Relaxed crystal structures

YNi3Si2 (C2/m), relaxed in r2SCAN:
{"group": "C2/m", "cell": {"a": 15.157, "b": 3.756, "c": 9.227, "beta": 107.51}, "sites": [["Y", "2a", 0, 0, 0], ["Y", "4i", 0.1552, 0, 0.6984], ["Ni", "2d", 0, 0.5, 0.5], ["Ni", "4i", 0.0483, 0, 0.3409], ["Ni", "4i", 0.2165, 0, 0.3929], ["Ni", "4i", 0.323, 0, 0.0311], ["Ni", "4i", 0.3732, 0, 0.7964], ["Si", "4i", 0.2002, 0, 0.1307], ["Si", "4i", 0.3608, 0, 0.5501], ["Si", "4i", 0.4709, 0, 0.2291]]}

Ni2ZnSi2 (P-3m1), relaxed in r2SCAN:
{"group": "P-3m1", "cell": {"a": 3.966, "c": 4.574}, "sites": [["Ni", "2d", "1/3", "2/3", 0.1652], ["Zn", "1a", 0, 0, 0], ["Si", "2d", "1/3", "2/3", 0.6542]]}

DyNi6Si4 (P-6m2), relaxed in r2SCAN:
{"group": "P-6m2", "cell": {"a": 6.55, "c": 3.673}, "sites": [["Dy", "1a", 0, 0, 0], ["Ni", "3j", 0.5351, 0.4649, 0], ["Ni", "3k", 0.2045, 0.7955, 0.5], ["Si", "1c", "1/3", "2/3", 0], ["Si", "3k", 0.8031, 0.1969, 0.5]]}

YNi3Si2 (Imma), relaxed in r2SCAN:
{"group": "Imma", "cell": {"a": 6.772, "b": 9.159, "c": 5.32}, "sites": [["Y", "4e", 0, 0.25, 0.7152], ["Ni", "4c", 0.25, 0.25, 0.25], ["Ni", "8f", 0.2868, 0, 0], ["Si", "8h", 0, 0.081, 0.1951]]}

YNi3Si2 (P6/mmm), relaxed in r2SCAN:
{"group": "P6/mmm", "cell": {"a": 5.141, "c": 3.597}, "sites": [["Y", "1a", 0, 0, 0], ["Ni", "3g", 0.5, 0, 0.5], ["Si", "2c", "1/3", "2/3", 0]]}
